Relaxed structures: F-43m TiPtGe(110) on P-43m Cu3VS4(110)

3 cells of TiPtGe(110) on 2 of Cu3VS4(110), with [1-1-2] along [1-10]; the film is strained by +3.9% and +3.9% in the plane and −3.4% along its normal. The learned potential PET-MAD placed the film on the substrate, for up to three pairs of terminations. DFT then relaxed up to 6 Å on each side of the interface, with the rest of the substrate held and the rest of the film rigid, and the same atoms of each slab alone.

The interface (36 Cu, 33 Ge, 33 Pt, 48 S, 33 Ti and 12 V atoms), relaxed in r2SCAN+rVV10:
195
Lattice="0 7.5549 0 -10.6843 0 0 0 0 57.6" pbc="T T F"
S -6.729 0.12 7.084
S -1.387 0.12 7.084
Cu -7.782 1.986 7.447
Cu -2.44 1.986 7.447
Cu -5.342 0.023 8.895
Cu 0 0.023 8.895
S -9.258 5.793 8.856
S -3.916 5.793 8.856
V -8.016 7.538 8.891
V -2.674 7.538 8.891
S -9.322 1.861 8.979
S -3.98 1.861 8.979
S -6.744 7.523 10.696
S -1.402 7.523 10.696
Cu -7.989 1.869 10.822
Cu -2.647 1.869 10.822
Cu -8.056 5.657 10.784
Cu -2.714 5.657 10.784
S -6.742 3.78 10.9
S -1.4 3.78 10.9
S -9.287 1.975 12.699
S -3.945 1.975 12.699
V -8.013 3.777 12.699
Cu -5.342 3.777 12.699
V -2.671 3.777 12.699
Cu 0 3.777 12.699
S -9.287 5.58 12.699
S -3.945 5.58 12.699
S -6.739 3.777 14.501
S -1.397 3.777 14.501
Cu -8.013 1.889 14.588
Cu -2.671 1.889 14.588
Cu -8.013 5.666 14.588
Cu -2.671 5.666 14.588
S -6.739 0 14.675
S -1.397 0 14.675
V -8.013 0 16.477
Cu -5.342 0 16.477
V -2.671 0 16.477
Cu 0 0 16.477
S -9.287 1.802 16.477
S -3.945 1.802 16.477
S -9.287 5.753 16.477
S -3.945 5.753 16.477
S -6.739 0 18.279
S -1.397 0 18.279
Cu -8.013 1.889 18.366
Cu -2.671 1.889 18.366
Cu -8.013 5.666 18.366
Cu -2.671 5.666 18.366
S -6.739 3.777 18.452
S -1.397 3.777 18.452
S -9.287 1.975 20.254
S -3.945 1.975 20.254
V -8.013 3.777 20.254
Cu -5.342 3.777 20.254
V -2.671 3.777 20.254
Cu 0 3.777 20.254
S -9.287 5.58 20.254
S -3.945 5.58 20.254
Cu -8.013 1.889 22.143
Cu -2.671 1.889 22.143
S -6.739 3.777 22.056
S -1.397 3.777 22.056
Cu -8.013 5.666 22.143
Cu -2.671 5.666 22.143
S -6.739 0 22.23
S -1.397 0 22.23
Cu -10.677 0.009 23.986
V -8.026 0.002 24.024
V -2.658 0.003 24.035
S -9.311 1.803 23.999
S -3.912 5.746 24.028
S -9.31 5.766 24.042
S -3.916 1.812 24.062
Cu -5.338 7.551 24.055
S -6.775 0.013 25.846
S -1.346 0.006 25.796
S -6.97 3.846 25.826
Cu -8.093 1.872 25.9
Cu -2.565 1.937 25.939
Cu -2.517 5.59 25.865
Cu -8.18 5.782 26.044
S -1.249 3.756 26.347
Cu -5.394 3.895 27.361
S -4.074 5.659 27.485
S -4.195 1.995 27.632
V -8.036 3.735 27.772
S -9.171 1.873 27.886
V -2.805 3.862 27.947
S -9.238 5.58 28.121
Cu -0.031 3.596 28.358
Cu -2.442 1.313 28.796
Cu -4.65 7.512 28.77
S -1.506 6.886 28.946
S -6.543 3.762 29.37
Ti -4.38 2.983 30.186
Ti -7.894 5.633 30.229
Pt -1.706 3.186 30.353
Ge -6.222 0.465 30.487
Pt -8.78 0.567 30.535
Ti -0.67 0.689 30.576
Ge -9.844 2.994 30.635
Ge -2.642 5.547 30.585
Pt -5.199 5.67 30.593
Ti -7.821 1.917 32.408
Pt -5.195 1.873 32.43
Ge -2.571 1.908 32.413
Pt -8.768 4.407 32.411
Ge -6.135 4.345 32.502
Ti -0.757 4.485 32.456
Ge -9.658 6.834 32.455
Pt -1.625 6.948 32.525
Ti -4.264 6.982 32.46
Pt -8.751 0.637 34.466
Ge -6.12 0.595 34.477
Ti -0.71 0.699 34.487
Ge -9.674 3.113 34.467
Ti -4.29 3.18 34.46
Pt -1.642 3.164 34.47
Ge -2.582 5.618 34.508
Ti -7.853 5.708 34.457
Pt -5.207 5.675 34.486
Ti -7.848 1.93 36.498
Pt -5.199 1.903 36.498
Ge -2.555 1.865 36.498
Pt -8.76 4.421 36.498
Ge -6.117 4.383 36.498
Ti -0.726 4.448 36.498
Ge -9.678 6.902 36.498
Pt -1.637 6.939 36.498
Ti -4.287 6.967 36.498
Pt -8.76 0.643 38.525
Ge -6.117 0.606 38.525
Ti -0.726 0.671 38.525
Ge -9.678 3.124 38.525
Ti -4.287 3.189 38.525
Pt -1.637 3.162 38.525
Ge -2.555 5.643 38.525
Ti -7.848 5.707 38.525
Pt -5.199 5.68 38.525
Ti -7.848 1.93 40.552
Pt -5.199 1.903 40.552
Ge -2.555 1.865 40.552
Pt -8.76 4.421 40.552
Ge -6.117 4.383 40.552
Ti -0.726 4.448 40.552
Ge -9.678 6.902 40.552
Pt -1.637 6.939 40.552
Ti -4.287 6.967 40.552
Pt -8.76 0.643 42.578
Ge -6.117 0.606 42.578
Ti -0.726 0.671 42.578
Ge -9.678 3.124 42.578
Ti -4.287 3.189 42.578
Pt -1.637 3.162 42.578
Ge -2.555 5.643 42.578
Ti -7.848 5.707 42.578
Pt -5.199 5.68 42.578
Ti -7.848 1.93 44.605
Pt -5.199 1.903 44.605
Ge -2.555 1.865 44.605
Pt -8.76 4.421 44.605
Ge -6.117 4.383 44.605
Ti -0.726 4.448 44.605
Ge -9.678 6.902 44.605
Pt -1.637 6.939 44.605
Ti -4.287 6.967 44.605
Pt -8.762 0.633 46.63
Ge -6.116 0.601 46.615
Ti -0.729 0.662 46.626
Ge -9.678 3.119 46.615
Ti -4.29 3.181 46.626
Pt -1.639 3.151 46.63
Ge -2.555 5.638 46.615
Ti -7.852 5.699 46.626
Pt -5.2 5.669 46.63
Ge -2.573 1.829 48.599
Ti -7.824 1.952 48.646
Ge -6.135 4.347 48.599
Ti -0.702 4.47 48.646
Ge -9.696 6.865 48.599
Ti -4.263 6.988 48.646
Pt -5.186 1.906 48.654
Pt -8.747 4.424 48.654
Pt -1.625 6.942 48.654
Ge -6.199 0.47 50.548
Pt -8.756 0.63 50.504
Ge -9.76 2.988 50.548
Pt -1.633 3.148 50.504
Ge -2.637 5.506 50.548
Pt -5.194 5.666 50.504
Ti -0.648 0.765 50.552
Ti -4.209 3.283 50.552
Ti -7.771 5.801 50.552

The strained slab of F-43m TiPtGe(110) alone (33 Ge, 33 Pt and 33 Ti atoms), relaxed in r2SCAN+rVV10:
99
Lattice="0 7.5549 0 -10.6843 0 0 0 0 33.6" pbc="T T F"
Ge -6.203 0.501 6.793
Ti -0.701 0.723 6.76
Ge -9.805 2.965 6.831
Ti -4.254 3.259 6.766
Ge -2.65 5.52 6.795
Ti -7.796 5.804 6.78
Pt -8.802 0.601 6.877
Pt -1.688 3.115 6.874
Pt -5.232 5.647 6.875
Pt -5.186 1.934 8.721
Ti -7.823 1.979 8.732
Pt -8.75 4.445 8.709
Ti -0.709 4.497 8.725
Ti -4.262 7.017 8.734
Pt -1.624 6.965 8.722
Ge -2.581 1.84 8.768
Ge -6.141 4.364 8.761
Ge -9.704 6.874 8.765
Ti -7.841 5.735 10.749
Ge -6.122 0.608 10.756
Pt -8.758 0.654 10.767
Ti -0.716 0.701 10.754
Ge -9.683 3.126 10.755
Ti -4.277 3.22 10.753
Pt -1.636 3.175 10.767
Ge -2.562 5.644 10.758
Pt -5.201 5.692 10.767
Ti -7.847 1.945 12.78
Pt -5.197 1.917 12.78
Ge -2.554 1.879 12.78
Pt -8.758 4.436 12.78
Ge -6.115 4.398 12.78
Ti -0.724 4.463 12.78
Ge -9.677 6.916 12.78
Ti -4.286 6.981 12.78
Pt -1.636 6.954 12.78
Ge -6.115 0.62 14.806
Pt -8.758 0.658 14.806
Ti -0.724 0.685 14.806
Ge -9.677 3.139 14.806
Ti -4.286 3.204 14.806
Pt -1.636 3.176 14.806
Ti -7.847 5.722 14.806
Pt -5.197 5.695 14.806
Ge -2.554 5.657 14.806
Ti -7.847 1.945 16.833
Pt -5.197 1.917 16.833
Ge -2.554 1.879 16.833
Pt -8.758 4.436 16.833
Ge -6.115 4.398 16.833
Ti -0.724 4.463 16.833
Ge -9.677 6.916 16.833
Ti -4.286 6.981 16.833
Pt -1.636 6.954 16.833
Ge -6.115 0.62 18.86
Pt -8.758 0.658 18.86
Ti -0.724 0.685 18.86
Ge -9.677 3.139 18.86
Ti -4.286 3.204 18.86
Pt -1.636 3.176 18.86
Ti -7.847 5.722 18.86
Pt -5.197 5.695 18.86
Ge -2.554 5.657 18.86
Ti -7.847 1.945 20.887
Pt -5.197 1.917 20.887
Ge -2.554 1.879 20.887
Pt -8.758 4.436 20.887
Ge -6.115 4.398 20.887
Ti -0.724 4.463 20.887
Ge -9.677 6.916 20.887
Ti -4.286 6.981 20.887
Pt -1.636 6.954 20.887
Pt -8.76 0.647 22.911
Ge -6.115 0.616 22.896
Ti -0.728 0.677 22.907
Ge -9.676 3.134 22.896
Ti -4.289 3.195 22.907
Pt -1.638 3.166 22.911
Ti -7.851 5.713 22.907
Pt -5.199 5.684 22.911
Ge -2.554 5.652 22.896
Ge -2.572 1.843 24.88
Pt -5.185 1.92 24.936
Ti -7.823 1.966 24.927
Pt -8.746 4.438 24.936
Ge -6.133 4.362 24.88
Ti -0.7 4.485 24.927
Ge -9.695 6.88 24.88
Ti -4.261 7.003 24.927
Pt -1.623 6.957 24.936
Ge -6.197 0.484 26.83
Pt -8.755 0.644 26.786
Ti -0.647 0.779 26.833
Ge -9.759 3.003 26.83
Pt -1.632 3.163 26.786
Ti -4.208 3.297 26.833
Ge -2.636 5.521 26.83
Pt -5.193 5.681 26.786
Ti -7.769 5.816 26.833
